Relaxed structures from a DFT study of the reaction O-H* + ZnEt2 → O-ZnEt* + C2H6 (first ligand exchange) on hydroxylated monoclinic HfO2(001), with 7.6 bridging OH per nm²

They can include metastable forms and reference structures, such as a clean host or a free molecule. Learned potentials proposed many of the starting structures, and made any amorphous part.

A slab (C2H20Hf32O72Zn), relaxed in r2SCAN+rVV10 with the first 36 atoms held:
127
Lattice="10.179 0 0 0 10.3684 0 0 0 27.5" pbc="T T F"
H 3.292 1.962 6
H 8.381 1.962 6.001
H 3.289 7.146 6
H 8.379 7.145 6
O 3.831 1.323 6.473
O 8.92 1.324 6.473
O 3.829 6.508 6.472
O 8.919 6.507 6.472
H 0.565 0.193 6.641
H 5.654 0.192 6.641
H 0.564 5.377 6.64
H 5.653 5.374 6.643
O 4.339 3.886 6.775
O 9.429 3.885 6.775
O 4.34 9.07 6.774
O 9.429 9.07 6.774
O 1.188 0.791 7.1
O 6.277 0.791 7.099
O 1.187 5.975 7.099
O 6.276 5.973 7.1
Hf 2.993 4.966 7.691
Hf 8.083 4.966 7.691
Hf 2.994 10.15 7.691
Hf 8.083 10.15 7.691
Hf 5.069 2.406 7.925
Hf 10.158 2.406 7.924
Hf 5.069 7.59 7.924
Hf 10.158 7.59 7.924
O 1.733 3.438 8.218
O 6.823 3.437 8.218
O 1.733 8.621 8.218
O 6.823 8.621 8.218
O 3.591 1.225 9.029
O 8.681 1.225 9.029
O 3.592 6.409 9.028
O 8.681 6.409 9.028
O 4.034 3.888 9.313
O 9.122 3.887 9.319
O 4.034 9.069 9.311
O 9.123 9.072 9.312
O 0.817 1.644 9.832
O 5.906 1.643 9.83
O 0.815 6.825 9.835
O 5.906 6.826 9.832
Hf 2.462 2.774 10.203
Hf 7.55 2.773 10.205
Hf 2.463 7.955 10.203
Hf 7.552 7.955 10.201
Hf 4.702 0.215 10.652
Hf 9.789 0.222 10.653
Hf 4.7 5.403 10.654
Hf 9.79 5.403 10.661
O 6.392 4.265 10.948
O 1.298 9.444 10.944
O 6.387 9.437 10.947
O 1.295 4.256 10.952
O 3.131 1.328 11.596
O 8.221 1.331 11.594
O 3.134 6.511 11.596
O 8.219 6.516 11.603
O 3.621 3.841 11.877
O 8.71 3.845 11.9
O 3.623 9.022 11.879
O 8.714 9.029 11.879
O 0.364 0.911 12.529
O 5.458 0.905 12.514
O 0.365 6.093 12.534
O 5.461 6.096 12.53
Hf 2.059 4.949 12.827
Hf 7.143 4.951 12.826
Hf 2.049 10.126 12.82
Hf 7.15 10.138 12.82
Hf 4.279 2.383 13.259
Hf 9.376 2.394 13.283
Hf 4.289 7.581 13.276
Hf 9.379 7.593 13.27
O 0.85 3.524 13.638
O 5.95 3.5 13.601
O 0.865 8.685 13.619
O 5.947 8.708 13.642
O 2.699 1.273 14.167
O 7.809 1.266 14.163
O 2.732 6.457 14.169
O 7.806 6.465 14.185
O 3.177 3.931 14.443
O 3.173 9.121 14.443
O 8.254 3.937 14.494
O 8.265 9.13 14.451
O 5.007 1.705 15.214
O 10.101 1.757 15.266
O 5.026 6.941 15.271
O 10.102 6.931 15.259
Hf 1.685 2.762 15.545
Hf 6.68 2.826 15.55
Hf 1.699 7.925 15.549
Hf 6.763 7.978 15.534
Hf 3.735 0.208 15.788
Hf 8.812 0.263 15.796
Hf 3.799 5.36 15.806
Hf 8.869 5.412 15.772
O 5.528 4.328 16.298
O 0.465 4.393 16.342
O 0.456 9.565 16.32
O 5.562 9.583 16.346
O 2.414 1.304 16.719
O 7.519 1.41 16.728
O 2.418 6.466 16.711
H 1.097 4.986 16.801
O 7.543 6.522 16.754
H 1.069 10.143 16.813
H 6.161 10.14 16.875
O 2.879 3.855 17.018
O 2.901 9.034 17.002
O 7.97 9.09 17.009
O 7.964 3.985 17.147
H 3.407 3.205 17.489
H 3.402 8.394 17.516
H 8.522 8.463 17.482
H 8.44 3.278 17.597
Zn 6.43 5.193 17.874
H 5.253 7.885 18.589
H 4.5 5.578 19.458
C 5.549 5.893 19.462
C 5.639 7.422 19.504
H 6.672 7.766 19.593
H 5.077 7.851 20.34
H 5.984 5.466 20.369
